Relaxed surfaces of SnCCrMn2 (P4/mmm)

Miller indices refer to the conventional cell with roughly a = 4.1 Å, c = 4.0 Å. A slab's termination, or an adsorbate's site, needn't be the most stable one. Unless it was free, the lattice is the bulk crystal's, which may come from another functional.

A (001) slab (2 C, 2 Cr, 4 Mn and 2 Sn atoms, net moment 0.8 μB), relaxed in RPBE with the first 5 atoms held:
10
Lattice="4.0609 0 0 0 4.0609 0 0 0 20.3909" pbc="T T F"
Sn 0 0 5.723
Cr 2.03 2.03 6.017
Mn 2.03 0 7.908
Mn 0 2.03 7.908
C 2.03 2.03 7.962
Sn 0 0 9.918
Cr 2.03 2.03 9.987
Mn 2.03 0 11.907
Mn 0 2.03 11.907
C 2.03 2.03 12.136

A (001) slab (2 C, 2 Cr, 4 Mn and 2 Sn atoms, net moment 0.8 μB), relaxed in RPBE with the first 5 atoms held:
10
Lattice="4.0609 0 0 0 4.0609 0 0 0 20.3909" pbc="T T F"
C 2.03 2.03 5.751
Mn 2.03 0 5.977
Mn 0 2.03 5.977
Cr 2.03 2.03 7.905
Sn 0 0 7.962
C 2.03 2.03 9.903
Mn 2.03 0 10.013
Mn 0 2.03 10.013
Cr 2.03 2.03 11.868
Sn 0 0 12.18

A (001) slab with CH3 added as an adsorbate (5 C, 4 Cr, 3 H, 8 Mn and 4 Sn atoms, net moment 0.3 μB), relaxed in RPBE with the first 10 atoms held:
24
Lattice="4.0609 4.0609 0 -4.0609 4.0609 0 0 0 20.3909" pbc="T T F"
Sn 0 0 5.723
Sn 0 4.061 5.723
Cr -2.03 2.03 6.017
Cr 2.03 2.03 6.017
Mn 0 2.03 7.908
Mn -2.03 4.061 7.908
Mn 2.03 4.061 7.908
Mn 0 6.091 7.908
C -2.03 2.03 7.962
C 2.03 2.03 7.962
Sn -0.013 4.067 9.896
Sn -4.03 4.039 10.003
Cr -2.023 6.089 9.973
Cr 2.016 6.093 9.991
Mn -0.042 2.094 11.866
Mn 2.01 4.079 11.85
C 1.963 2.08 12.076
Mn -1.892 4.105 12.09
Mn -0.06 5.91 12.059
C 2.009 6.08 12.127
C -0.752 4.471 13.872
H -0.122 3.637 14.2
H -0.264 5.407 14.215
H -1.715 4.435 14.415

A (001) slab (4 C, 4 Cr, 8 Mn and 4 Sn atoms, net moment 1.6 μB), relaxed in RPBE with the first 10 atoms held:
20
Lattice="4.0609 4.0609 0 -4.0609 4.0609 0 0 0 20.3909" pbc="T T F"
Sn 0 0 5.723
Sn 0 4.061 5.723
Cr -2.03 2.03 6.017
Cr 2.03 2.03 6.017
Mn 0 2.03 7.908
Mn -2.03 4.061 7.908
Mn 2.03 4.061 7.908
Mn 0 6.091 7.908
C -2.03 2.03 7.962
C 2.03 2.03 7.962
Sn 0.001 0 9.917
Sn 0 4.061 9.918
Cr -2.029 2.03 9.988
Cr -2.03 6.091 9.988
Mn 0.001 2.029 11.905
Mn -2.032 4.061 11.905
Mn 2.032 4.061 11.905
Mn 0.001 6.092 11.905
C -2.03 2.03 12.136
C 2.031 2.03 12.137
